Relaxed structures from a DFT study of these cases:
- bis(cyclopentadienyl)dimethylhafnium adsorbed on a full inhibitor layer of acetic acid (bound by AcOH + OH* → C2H3O2* + H2O; 6.7 per nm²) on amorphous HfO2 with 6.7 OH per nm²
- the reaction [C2H3O2]* + HfCp2Me2 → Me* + [C2H3O2]Hf(C5H5)2Me* (HfCp2Me2 = bis(cyclopentadienyl)dimethylhafnium) at a full inhibitor layer of acetic acid (bound by AcOH + OH* → C2H3O2* + H2O; 6.7 per nm²) on amorphous HfO2 with 6.7 OH per nm²
- bis(cyclopentadienyl)dimethylhafnium adsorbed on a full inhibitor layer of acetic acid (bound by AcOH + OH* → C2H3O2* + H2O; 6.7 per nm²), less one molecule per cell, on amorphous HfO2 with 6.7 OH per nm²
- the reaction O-H* + HfCp2Me2 → O-Hf(C5H5)2Me* + CH4 (HfCp2Me2 = bis(cyclopentadienyl)dimethylhafnium) at a full inhibitor layer of acetic acid (bound by AcOH + OH* → C2H3O2* + H2O; 6.7 per nm²), less one molecule per cell, on amorphous HfO2 with 6.7 OH per nm²
- the reaction [C2H3O2]* + HfCp2Me2 → Me* + [C2H3O2]Hf(C5H5)2Me* (HfCp2Me2 = bis(cyclopentadienyl)dimethylhafnium) at a full inhibitor layer of acetic acid (bound by AcOH + OH* → C2H3O2* + H2O; 6.7 per nm²), less one molecule per cell, on amorphous HfO2 with 6.7 OH per nm²
- the reaction O-H* + HfCp2Me2 → O-Hf(C5H5)Me2* + CpH (HfCp2Me2 = bis(cyclopentadienyl)dimethylhafnium) at a full inhibitor layer of acetic acid (bound by AcOH + OH* → C2H3O2* + H2O; 6.7 per nm²), less one molecule per cell, on amorphous HfO2 with 6.7 OH per nm²

They can include metastable forms and reference structures, such as a clean host or a free molecule. Learned potentials proposed many of the starting structures, and made any amorphous part.

A slab (C28H46Hf29O71), relaxed in r2SCAN+rVV10 with the first 49 atoms held:
174
Lattice="11.0452 0 0 -0.3012 10.8186 0 0 0 32.5" pbc="T T F"
H 3.936 6.808 6
O 4.147 7.473 6.655
H 0.503 1.544 7.021
H 2.618 3.776 7.005
O 1.034 0.885 7.479
O 1.971 3.436 7.627
H 6.892 8.544 7.691
O 1.544 9.102 7.869
O 9.528 8.735 8.066
Hf 3.057 7.979 8.209
H 4.377 10.627 8.22
O 2.018 6.307 8.3
O 4.565 9.685 8.312
O 6.901 8.257 8.61
Hf -0.088 9.996 8.559
O 10.165 4.413 8.75
Hf 2.333 1.742 8.914
O 4.261 1.958 8.916
Hf 1.026 4.792 8.981
H 6.879 6.044 8.958
O 9.872 0.572 9.287
O 6.962 5.309 9.578
O 7.571 2.533 9.751
Hf 8.725 8.243 9.782
O 1.72 0.124 9.932
Hf 5.617 9.168 10.042
O 1.548 3.061 10.13
Hf 8.717 4.309 10.109
O 3.958 7.954 10.117
Hf 5.618 2.347 10.356
O 9.403 6.454 10.389
O 10.53 9.066 10.431
O 5.564 0.263 10.567
Hf 8.797 1.012 10.78
O 7.66 9.826 10.836
O 0.983 5.385 10.872
O 5.046 4.194 10.951
O 6.887 7.56 10.973
O 9.74 2.813 11.216
Hf 6.206 5.764 11.69
O 1.466 8.172 11.661
Hf 0.733 10.249 11.7
Hf -0.152 6.857 11.828
Hf 0.517 3.438 11.92
O 7.726 4.499 11.956
O 4.279 2.079 12.061
O 6.846 1.814 12.203
Hf 3.387 7.977 12.179
O 5.192 9.052 12.168
O 9.968 0.175 12.223
O 1.006 1.477 12.303
O 4.181 6.107 12.338
O 10.279 5.028 12.532
O 2.823 10.163 12.595
Hf 5.178 0.298 12.69
Hf 4.016 4.005 12.681
O 9.4 8.091 12.772
Hf 7.405 8.701 12.754
O 2.13 3.869 13.284
O 6.773 6.841 13.431
O 6.675 10.466 13.512
Hf 7.361 3.124 13.651
O 0.412 9.869 13.677
O 5.604 4.106 13.755
Hf 10.745 1.072 13.932
O 0.409 6.845 13.924
O 10.948 3.115 14.136
O 2.988 8.007 14.23
O 8.78 1.73 14.252
Hf 10.174 5.102 14.492
Hf 2.193 10.076 14.644
O 4.317 0.305 14.678
O 8.194 4.681 14.759
O 7.962 8.762 14.833
Hf 10.15 8.606 14.866
O 1.576 1.153 15
Hf 7.946 0.114 15.216
O 6.501 1.821 15.233
Hf 1.797 3.274 15.249
Hf 7.411 6.688 15.346
O 9.645 10.572 15.277
Hf 1.854 6.761 15.446
O 9.414 6.753 15.395
O 3.149 5.094 15.595
O 0.697 4.974 15.692
O 1.092 8.721 15.791
O 5.636 7.858 15.855
O 3.584 2.715 16.211
O 5.861 10.035 16.229
Hf 4.969 1.294 16.321
O 6.243 5.346 16.58
C 5.582 8.844 16.622
H 8.466 3.21 16.916
O 0.676 2.743 17.131
O 9.649 8.742 17.073
C 6.663 4.295 17.152
O 8.169 0.66 17.316
O 3.15 10.731 17.293
H 8.696 4.921 17.396
O 7.868 7.408 17.361
O 5.782 3.44 17.47
C 8.078 4.034 17.52
Hf 3.863 4.508 17.46
O 0.507 6.83 17.513
O 2.697 6.815 17.542
H 0.812 9.515 17.606
H 0.907 0.411 17.703
C 8.844 8.106 17.784
C 5.194 8.631 18.04
C 0.851 3.564 18.066
O 1.823 4.372 18.091
H 4.201 8.18 18.059
O 6.124 0.968 18.172
C 1.55 6.827 18.166
C 7.375 0.857 18.277
C 1.024 10.378 18.251
H 5.877 7.88 18.445
C 2.491 10.543 18.352
H 8.078 3.743 18.568
H 5.212 9.553 18.609
H 2.835 2.142 18.778
C 3.621 2.847 19.061
H 10.355 4.563 19.101
O 4.644 5.556 19.061
H 10.242 2.794 19.192
C 10.927 3.638 19.205
H 0.544 10.258 19.215
H 4.516 2.278 19.32
C 8.986 8.193 19.282
H 10.036 8.307 19.545
O 3.077 10.461 19.497
H 9.046 0.828 19.628
H 8.451 9.083 19.627
C 7.969 0.98 19.654
C 1.536 6.872 19.661
O 6.748 5.382 19.782
H 8.543 7.317 19.757
H 3.27 3.355 19.968
C 5.544 5.37 19.991
H 0.583 6.5 20.032
H 1.649 7.916 19.971
H 7.728 1.967 20.059
H 2.366 6.296 20.065
H 0.422 3.69 20.151
H 3.974 7.796 20.171
H 7.505 0.251 20.319
H 1.124 1.375 20.308
H 6.06 9.293 20.831
C 4.134 8.25 21.135
C 1.344 0.998 21.294
H 0.145 9.765 21.287
H 3.934 5.116 21.437
C 5.021 5.161 21.397
H 4.646 2.254 21.471
C 5.241 9.041 21.487
Hf 3.189 10.542 21.548
H 5.966 1.094 21.6
H 5.444 4.235 21.788
C 0.71 10.532 21.798
C 4.972 1.343 21.973
H 5.375 5.977 22.029
H 2.496 2.666 22.189
C 2.07 1.68 22.286
H 2.339 7.636 22.302
C 3.27 8.18 22.251
C 5.087 9.445 22.834
H 5.071 1.566 23.041
C 1.216 10.44 23.114
C 3.874 8.91 23.311
C 2.193 0.825 23.409
H 5.768 10.069 23.391
H 1.118 9.588 23.767
H 2.715 1.055 24.326
H 3.476 9.038 24.306

A slab (C26H44Hf29O70), relaxed in r2SCAN+rVV10 with the first 49 atoms held:
169
Lattice="11.0452 0 0 -0.3012 10.8186 0 0 0 32.5" pbc="T T F"
H 3.936 6.808 6
O 4.147 7.473 6.655
H 0.503 1.544 7.021
H 2.618 3.776 7.005
O 1.034 0.885 7.479
O 1.971 3.436 7.627
H 6.892 8.544 7.691
O 1.544 9.102 7.869
O 9.528 8.735 8.066
Hf 3.057 7.979 8.209
H 4.377 10.627 8.22
O 2.018 6.307 8.3
O 4.565 9.685 8.312
O 6.901 8.257 8.61
Hf -0.088 9.996 8.559
O 10.165 4.413 8.75
Hf 2.333 1.742 8.914
O 4.261 1.958 8.916
Hf 1.026 4.792 8.981
H 6.879 6.044 8.958
O 9.872 0.572 9.287
O 6.962 5.309 9.578
O 7.571 2.533 9.751
Hf 8.725 8.243 9.782
O 1.72 0.124 9.932
Hf 5.617 9.168 10.042
O 1.548 3.061 10.13
Hf 8.717 4.309 10.109
O 3.958 7.954 10.117
Hf 5.618 2.347 10.356
O 9.403 6.454 10.389
O 10.53 9.066 10.431
O 5.564 0.263 10.567
Hf 8.797 1.012 10.78
O 7.66 9.826 10.836
O 0.983 5.385 10.872
O 5.046 4.194 10.951
O 6.887 7.56 10.973
O 9.74 2.813 11.216
Hf 6.206 5.764 11.69
O 1.466 8.172 11.661
Hf 0.733 10.249 11.7
Hf -0.152 6.857 11.828
Hf 0.517 3.438 11.92
O 7.726 4.499 11.956
O 4.279 2.079 12.061
O 6.846 1.814 12.203
Hf 3.387 7.977 12.179
O 5.192 9.052 12.168
O 9.979 0.179 12.213
O 1.003 1.498 12.33
O 4.17 6.111 12.334
O 2.801 10.158 12.546
O 10.299 5.015 12.573
Hf 5.202 0.304 12.661
Hf 4.011 4 12.673
O 9.392 8.093 12.782
Hf 7.389 8.679 12.782
O 2.137 3.884 13.334
O 6.756 6.824 13.472
O 6.681 10.455 13.508
Hf 7.346 3.116 13.694
O 5.602 4.134 13.734
O 0.402 9.898 13.684
Hf 10.723 1.053 13.933
O 0.424 6.826 13.902
O 8.777 1.706 14.217
O -0.085 3.1 14.227
O 3.005 8.098 14.232
O 4.3 0.373 14.53
Hf 10.225 5.082 14.542
Hf 2.209 10.046 14.625
O 8.251 4.629 14.798
Hf 10.115 8.6 14.86
O 7.926 8.747 14.871
O 1.564 1.175 15.044
Hf 7.934 0.118 15.217
O 6.477 1.817 15.232
Hf 1.779 3.185 15.267
O 9.632 10.56 15.294
Hf 7.398 6.601 15.396
O 9.411 6.729 15.38
Hf 1.846 6.849 15.399
O 3.36 5.494 15.49
O 0.802 5.01 15.758
O 0.983 8.679 15.76
O 3.79 2.887 16.05
O 5.669 7.883 16.084
O 5.817 10.089 16.246
Hf 4.905 1.199 16.258
O 6.217 5.198 16.501
O 3.026 10.356 16.673
C 5.683 8.911 16.775
Hf 4.295 4.701 16.989
O 9.688 8.616 17.118
H 6.831 4.74 17.17
O 8.215 0.686 17.264
O 1.075 2.812 17.26
O 7.917 7.26 17.413
H 0.729 0.154 17.486
O 1.934 7.07 17.58
C 2.807 0.139 17.708
C 8.911 7.941 17.828
O 6.217 1.339 18.018
C 1.357 3.683 18.138
H 1.036 9.477 18.132
O 3.497 1.05 18.203
C 7.445 1.091 18.178
O 2.471 4.271 18.18
O 3.966 6.407 18.201
C 1.162 10.559 18.187
C 5.575 8.888 18.269
O 7.455 4.189 18.508
C 2.818 6.89 18.453
H 10.61 4.673 18.566
H 5.607 7.875 18.65
H 4.653 9.387 18.578
O 5.252 3.924 18.747
H 6.393 9.481 18.681
C 0.285 4.053 19.111
H 1.267 0.15 19.177
C 6.444 4.061 19.218
C 9.149 7.907 19.317
H 10.803 3.16 19.442
C 8.066 1.255 19.533
H 8.684 2.155 19.503
H 9.462 6.896 19.591
H 9.92 8.62 19.604
H 8.719 0.405 19.734
C 2.522 7.237 19.877
H 8.221 8.106 19.854
H 2.585 1.978 19.972
H 0.679 4.601 19.963
H 1.588 7.787 19.97
H 5.022 1.141 20.277
H 7.317 1.358 20.31
H 3.351 7.799 20.308
H 2.449 6.296 20.429
H 2.704 10.254 20.647
C 6.558 4.098 20.718
C 2.277 2.386 20.923
H 7.597 4.049 21.036
H 3.674 4.087 21.135
H 6.122 5.037 21.07
C 4.862 0.548 21.168
H 5.977 3.292 21.167
C 3.491 10.454 21.358
C 2.863 3.505 21.548
H 0.644 1.023 21.597
C 1.267 1.888 21.779
C 5.66 0.517 22.336
H 6.538 1.115 22.528
C 3.629 9.871 22.637
C 2.202 3.716 22.784
C 1.211 2.721 22.924
Hf 3.423 1.506 22.967
H 2.955 9.16 23.09
C 4.779 10.422 23.244
H 5.383 3.549 23.522
H 2.433 4.485 23.504
H 0.548 2.597 23.765
C 4.816 2.829 24.123
H 5.128 10.214 24.244
H 1.494 0.025 24.488
C 2.373 0.629 24.742
H 5.543 2.247 24.698
H 4.23 3.417 24.839
H 2.738 10.807 25.329
H 2.021 1.43 25.402

A slab (C26H44Hf29O70), relaxed in r2SCAN+rVV10 with the first 49 atoms held:
169
Lattice="11.0452 0 0 -0.3012 10.8186 0 0 0 32.5" pbc="T T F"
H 3.936 6.808 6
O 4.147 7.473 6.655
H 0.503 1.544 7.021
H 2.618 3.776 7.005
O 1.034 0.885 7.479
O 1.971 3.436 7.627
H 6.892 8.544 7.691
O 1.544 9.102 7.869
O 9.528 8.735 8.066
Hf 3.057 7.979 8.209
H 4.377 10.627 8.22
O 2.018 6.307 8.3
O 4.565 9.685 8.312
O 6.901 8.257 8.61
Hf -0.088 9.996 8.559
O 10.165 4.413 8.75
Hf 2.333 1.742 8.914
O 4.261 1.958 8.916
Hf 1.026 4.792 8.981
H 6.879 6.044 8.958
O 9.872 0.572 9.287
O 6.962 5.309 9.578
O 7.571 2.533 9.751
Hf 8.725 8.243 9.782
O 1.72 0.124 9.932
Hf 5.617 9.168 10.042
O 1.548 3.061 10.13
Hf 8.717 4.309 10.109
O 3.958 7.954 10.117
Hf 5.618 2.347 10.356
O 9.403 6.454 10.389
O 10.53 9.066 10.431
O 5.564 0.263 10.567
Hf 8.797 1.012 10.78
O 7.66 9.826 10.836
O 0.983 5.385 10.872
O 5.046 4.194 10.951
O 6.887 7.56 10.973
O 9.74 2.813 11.216
Hf 6.206 5.764 11.69
O 1.466 8.172 11.661
Hf 0.733 10.249 11.7
Hf -0.152 6.857 11.828
Hf 0.517 3.438 11.92
O 7.726 4.499 11.956
O 4.279 2.079 12.061
O 6.846 1.814 12.203
Hf 3.387 7.977 12.179
O 5.192 9.052 12.168
O 9.974 0.177 12.214
O 1 1.496 12.331
O 4.171 6.111 12.335
O 2.798 10.159 12.544
O 10.298 5.015 12.571
Hf 5.202 0.303 12.661
Hf 4.011 3.999 12.675
O 9.392 8.093 12.784
Hf 7.39 8.679 12.783
O 2.136 3.879 13.334
O 6.76 6.822 13.469
O 6.681 10.456 13.512
Hf 7.347 3.116 13.693
O 5.605 4.134 13.734
O 0.398 9.896 13.684
Hf 10.713 1.048 13.932
O 0.427 6.828 13.899
O 8.771 1.704 14.224
O 10.954 3.097 14.22
O 3.005 8.107 14.23
O 4.294 0.377 14.527
Hf 10.231 5.084 14.539
Hf 2.207 10.044 14.625
O 8.257 4.628 14.796
Hf 10.115 8.6 14.863
O 7.927 8.743 14.873
O 1.552 1.165 15.048
Hf 7.927 0.118 15.227
O 6.476 1.819 15.243
Hf 1.769 3.163 15.258
O 9.626 10.559 15.3
Hf 7.403 6.596 15.394
O 9.418 6.727 15.383
Hf 1.854 6.854 15.397
O 3.389 5.532 15.475
O 0.82 5.013 15.743
O 0.983 8.678 15.762
O 3.778 2.894 16.013
O 5.668 7.866 16.062
O 5.802 10.073 16.217
Hf 4.892 1.203 16.256
O 6.221 5.187 16.494
C 5.68 8.897 16.749
O 3.027 10.361 16.676
Hf 4.292 4.699 16.966
H 6.834 4.693 17.127
O 9.689 8.608 17.123
O 1.026 2.824 17.246
O 8.188 0.649 17.295
O 7.917 7.253 17.413
H 0.71 0.163 17.592
O 1.96 7.073 17.584
C 2.797 0.145 17.708
C 8.909 7.936 17.832
O 6.172 1.269 18.029
C 1.297 3.758 18.062
O 2.444 4.28 18.131
H 1.056 9.445 18.1
C 7.394 1.004 18.21
O 3.457 1.091 18.177
O 3.981 6.382 18.212
C 5.584 8.871 18.243
C 1.18 10.521 18.222
H 10.898 5.21 18.386
O 7.448 4.092 18.49
C 2.831 6.86 18.462
H 5.585 7.858 18.622
H 4.685 9.405 18.556
H 6.428 9.431 18.65
O 5.239 3.849 18.686
C 0.196 4.309 18.907
H 10.406 3.616 18.972
H 1.344 0.038 19.248
C 6.422 4.001 19.178
C 9.134 7.911 19.323
C 7.959 1.086 19.598
H 9.376 6.888 19.621
H 9.941 8.581 19.612
H 8.683 0.284 19.744
H 8.49 2.037 19.683
H 8.214 8.178 19.846
H 2.391 2.204 19.873
H 0.551 4.594 19.895
C 2.511 7.145 19.895
H 1.649 7.8 20.003
H 3.291 9.868 20.288
H 7.175 1.045 20.35
H 4.657 1.478 20.395
H 2.288 6.18 20.361
H 3.386 7.551 20.402
C 6.494 4.099 20.679
H 0.015 1.313 20.778
C 1.951 2.409 20.839
H 7.525 4.144 21.022
H 5.966 5.005 20.987
H 5.979 3.253 21.132
C 4.599 0.788 21.225
C 3.746 10.311 21.16
C 0.706 1.942 21.318
H 0.665 9.66 21.286
H 3.499 3.687 21.801
C 2.541 3.191 21.865
C 0.766 9.961 22.335
C 3.843 9.718 22.443
Hf 2.524 0.829 22.644
C 5.009 1.011 22.563
C 0.536 2.415 22.638
H 3.49 8.736 22.717
H -0.236 10.236 22.681
H 1.073 9.067 22.888
H 5.453 1.915 22.955
C 1.666 3.192 22.975
H 10.752 2.188 23.291
C 4.442 10.655 23.309
H 1.843 3.67 23.926
H 4.64 10.516 24.359
C 2.405 0.896 24.88
H 1.413 1.207 25.222
H 3.13 1.572 25.349
H 2.297 10.717 25.291

A slab (C26H44Hf29O70), relaxed in r2SCAN+rVV10 with the first 49 atoms held:
169
Lattice="11.0452 0 0 -0.3012 10.8186 0 0 0 32.5" pbc="T T F"
H 3.936 6.808 6
O 4.147 7.473 6.655
H 0.503 1.544 7.021
H 2.618 3.776 7.005
O 1.034 0.885 7.479
O 1.971 3.436 7.627
H 6.892 8.544 7.691
O 1.544 9.102 7.869
O 9.528 8.735 8.066
Hf 3.057 7.979 8.209
H 4.377 10.627 8.22
O 2.018 6.307 8.3
O 4.565 9.685 8.312
O 6.901 8.257 8.61
Hf -0.088 9.996 8.559
O 10.165 4.413 8.75
Hf 2.333 1.742 8.914
O 4.261 1.958 8.916
Hf 1.026 4.792 8.981
H 6.879 6.044 8.958
O 9.872 0.572 9.287
O 6.962 5.309 9.578
O 7.571 2.533 9.751
Hf 8.725 8.243 9.782
O 1.72 0.124 9.932
Hf 5.617 9.168 10.042
O 1.548 3.061 10.13
Hf 8.717 4.309 10.109
O 3.958 7.954 10.117
Hf 5.618 2.347 10.356
O 9.403 6.454 10.389
O 10.53 9.066 10.431
O 5.564 0.263 10.567
Hf 8.797 1.012 10.78
O 7.66 9.826 10.836
O 0.983 5.385 10.872
O 5.046 4.194 10.951
O 6.887 7.56 10.973
O 9.74 2.813 11.216
Hf 6.206 5.764 11.69
O 1.466 8.172 11.661
Hf 0.733 10.249 11.7
Hf -0.152 6.857 11.828
Hf 0.517 3.438 11.92
O 7.726 4.499 11.956
O 4.279 2.079 12.061
O 6.846 1.814 12.203
Hf 3.387 7.977 12.179
O 5.192 9.052 12.168
O 9.977 0.178 12.216
O 1.001 1.496 12.326
O 4.174 6.111 12.336
O 10.298 5.015 12.571
O 2.801 10.157 12.55
Hf 5.201 0.303 12.663
Hf 4.011 4 12.674
O 9.394 8.094 12.783
Hf 7.391 8.682 12.779
O 2.132 3.882 13.321
O 6.757 6.825 13.469
O 6.682 10.456 13.508
Hf 7.345 3.112 13.695
O 5.6 4.124 13.74
O 0.404 9.898 13.686
Hf 10.727 1.055 13.934
O 0.427 6.822 13.9
O 8.778 1.707 14.221
O -0.083 3.101 14.224
O 3.007 8.093 14.235
O 4.308 0.362 14.536
Hf 10.22 5.08 14.54
Hf 2.209 10.051 14.631
O 8.25 4.629 14.796
Hf 10.116 8.603 14.86
O 7.928 8.748 14.869
O 1.569 1.181 15.034
Hf 7.934 0.117 15.218
O 6.479 1.811 15.242
Hf 1.783 3.202 15.261
O 9.634 10.561 15.298
Hf 7.401 6.605 15.39
O 9.414 6.731 15.378
Hf 1.843 6.845 15.391
O 3.33 5.443 15.455
O 0.79 5.007 15.765
O 0.985 8.675 15.76
O 3.789 2.868 16.045
O 5.667 7.872 16.074
O 5.821 10.077 16.245
Hf 4.905 1.189 16.267
O 6.219 5.196 16.481
O 3.022 10.378 16.682
C 5.68 8.899 16.769
Hf 4.301 4.687 16.958
H 6.836 4.72 17.132
O 9.686 8.615 17.119
O 8.218 0.681 17.269
O 1.079 2.797 17.255
O 7.914 7.26 17.409
H 0.714 0.141 17.474
O 1.929 7.049 17.578
C 2.793 0.149 17.724
C 8.908 7.94 17.827
O 6.214 1.31 18.026
H 1.032 9.464 18.111
O 3.47 1.056 18.238
C 7.448 1.086 18.181
C 1.399 3.62 18.163
O 2.497 4.24 18.172
O 3.972 6.391 18.155
C 1.145 10.547 18.177
C 5.561 8.871 18.262
C 2.821 6.852 18.438
O 7.465 4.157 18.477
H 5.6 7.859 18.642
H 4.629 9.357 18.564
O 5.262 3.876 18.688
H 6.366 9.474 18.684
H 10.658 4.529 18.765
H 1.232 0.12 19.169
C 0.387 3.905 19.226
C 6.446 4.041 19.175
C 9.145 7.901 19.315
H 8.805 2.08 19.445
C 8.074 1.275 19.53
H 10.951 2.982 19.543
H 9.485 6.896 19.58
H 9.897 8.629 19.611
H 8.609 0.364 19.805
C 2.545 7.155 19.874
H 8.211 8.07 19.853
H 1.581 7.642 20.005
H 0.823 4.42 20.078
H 5.134 0.935 20.208
H 7.341 1.528 20.287
H 3.587 2.92 20.297
H 3.347 7.77 20.286
H 2.561 6.205 20.417
H 2.684 10.239 20.639
C 6.529 4.126 20.674
H 1.482 1.354 20.87
H 7.561 4.102 21.015
H 6.072 5.071 20.983
C 4.97 0.324 21.084
H 5.949 3.327 21.137
C 3.037 2.909 21.228
C 3.526 10.331 21.308
C 1.922 2.084 21.531
C 5.834 0.154 22.192
H 6.779 0.65 22.347
C 3.271 3.731 22.355
H 4.066 4.452 22.46
C 3.688 9.669 22.546
C 1.471 2.403 22.832
Hf 3.752 1.33 23.009
H 2.98 8.998 23.008
C 4.924 10.074 23.095
C 2.314 3.412 23.345
H 0.653 1.936 23.356
H 6.072 2.965 23.547
H 5.318 9.777 24.055
C 5.348 2.41 24.155
H 2.261 3.838 24.335
H 1.52 10.663 24.532
C 2.697 0.455 24.78
H 5.924 1.698 24.756
H 4.896 3.135 24.841
H 2.347 1.249 25.448
H 3.075 10.632 25.352

A slab (C14H28Hf28O70), relaxed in r2SCAN+rVV10 with the first 49 atoms held:
140
Lattice="11.0452 0 0 -0.3012 10.8186 0 0 0 30" pbc="T T F"
H 3.936 6.808 6
O 4.147 7.473 6.655
H 0.503 1.544 7.021
H 2.618 3.776 7.005
O 1.034 0.885 7.479
O 1.971 3.436 7.627
H 6.892 8.544 7.691
O 1.544 9.102 7.87
O 9.528 8.735 8.066
Hf 3.057 7.979 8.209
H 4.377 10.627 8.22
O 2.018 6.307 8.3
O 4.565 9.685 8.312
O 6.901 8.257 8.61
Hf -0.088 9.996 8.559
O 10.165 4.413 8.75
Hf 2.333 1.742 8.914
O 4.261 1.958 8.916
Hf 1.026 4.792 8.981
H 6.879 6.044 8.958
O 9.872 0.572 9.287
O 6.962 5.309 9.578
O 7.571 2.533 9.751
Hf 8.725 8.243 9.782
O 1.72 0.124 9.932
Hf 5.617 9.168 10.042
O 1.548 3.061 10.13
Hf 8.717 4.309 10.109
O 3.958 7.954 10.117
Hf 5.618 2.347 10.356
O 9.403 6.454 10.389
O 10.53 9.066 10.431
O 5.564 0.263 10.567
Hf 8.797 1.012 10.78
O 7.66 9.826 10.836
O 0.983 5.385 10.872
O 5.046 4.194 10.951
O 6.887 7.56 10.973
O 9.74 2.813 11.216
Hf 6.206 5.764 11.69
O 1.466 8.172 11.661
Hf 0.733 10.249 11.7
Hf -0.152 6.857 11.828
Hf 0.517 3.438 11.92
O 7.726 4.499 11.956
O 4.279 2.079 12.061
O 6.846 1.814 12.203
Hf 3.387 7.977 12.179
O 5.192 9.052 12.168
O 9.976 0.176 12.215
O 1 1.496 12.328
O 4.172 6.111 12.334
O 2.8 10.16 12.547
O 10.299 5.015 12.574
Hf 5.2 0.303 12.662
Hf 4.012 3.999 12.676
O 9.395 8.093 12.784
Hf 7.391 8.681 12.78
O 2.134 3.884 13.326
O 6.759 6.824 13.468
O 6.682 10.456 13.508
Hf 7.347 3.115 13.694
O 5.604 4.131 13.739
O 0.402 9.894 13.685
Hf 10.721 1.049 13.933
O 0.429 6.821 13.899
O 8.775 1.706 14.223
O 10.957 3.097 14.222
O 3.006 8.103 14.23
O 4.301 0.374 14.532
Hf 10.23 5.08 14.543
Hf 2.209 10.049 14.63
O 8.255 4.63 14.792
Hf 10.118 8.603 14.861
O 7.928 8.744 14.871
O 1.56 1.17 15.039
Hf 7.93 0.119 15.222
O 6.48 1.817 15.249
Hf 1.773 3.185 15.259
O 9.629 10.559 15.297
Hf 7.408 6.602 15.388
O 9.42 6.73 15.38
Hf 1.85 6.846 15.389
O 3.378 5.51 15.454
O 0.811 4.999 15.757
O 0.988 8.675 15.762
O 3.78 2.889 16.013
O 5.664 7.863 16.069
O 5.806 10.07 16.216
Hf 4.893 1.202 16.263
O 6.239 5.201 16.504
C 5.677 8.898 16.75
O 3.034 10.362 16.683
Hf 4.304 4.698 16.949
O 9.697 8.611 17.12
H 6.847 4.726 17.152
O 8.204 0.636 17.291
O 1.084 2.76 17.26
O 7.92 7.262 17.41
O 1.941 7.039 17.573
C 2.816 0.133 17.73
H 0.728 0.16 17.662
C 8.922 7.93 17.825
O 6.187 1.25 18.029
H 1.077 9.421 18.096
C 7.409 0.994 18.204
O 3.469 1.08 18.2
C 1.521 3.435 18.234
O 2.524 4.193 18.162
O 3.963 6.366 18.214
C 5.581 8.878 18.246
C 1.208 10.49 18.256
C 2.822 6.872 18.448
O 7.46 4.111 18.54
O 5.253 3.819 18.631
H 5.535 7.865 18.623
H 6.463 9.386 18.64
H 4.717 9.463 18.567
C 6.41 3.953 19.179
C 9.18 7.865 19.31
H 1.097 10.787 19.297
H 10.916 3.98 19.423
C 0.764 3.356 19.524
H 9.559 6.866 19.541
C 7.981 1.092 19.588
H 8.553 2.021 19.642
H 9.912 8.611 19.611
H 0.426 2.335 19.694
H 8.671 0.265 19.756
C 2.535 7.291 19.857
H 8.249 7.987 19.864
H 1.525 7.68 19.956
H 3.26 8.049 20.162
H 7.197 1.109 20.34
H 1.365 3.713 20.356
H 2.68 6.429 20.51
C 6.409 3.946 20.685
H 5.95 4.879 21.022
H 5.788 3.131 21.055
H 7.418 3.882 21.083
